Relaxed structures: MnB

In MnB, a fraction x of the Mn atoms was replaced by Fe. Every composition used one cell of 16 atoms with 8 of these sites, and the atoms and the lattice relaxed.

MnFeB2 (I41md), spin-polarized, relaxed in PBEsol (VASP):
{"group": "I4_1md", "cell": {"a": 2.913, "c": 15.015}, "sites": [["B", "4a", 0, 0, 0.5907], ["B", "4a", 0, 0, 0.9099], ["Fe", "4a", 0, 0, 0.0527], ["Mn", "4a", 0, 0, 0.4467]]}

FeB (I41/amd), spin-polarized, relaxed in PBEsol (VASP):
{"group": "I4_1/amd", "origin": 2, "cell": {"a": 2.899, "c": 14.838}, "sites": [["B", "8e", 0, 0.25, 0.0355], ["Fe", "8e", 0, 0.25, 0.1792]]}
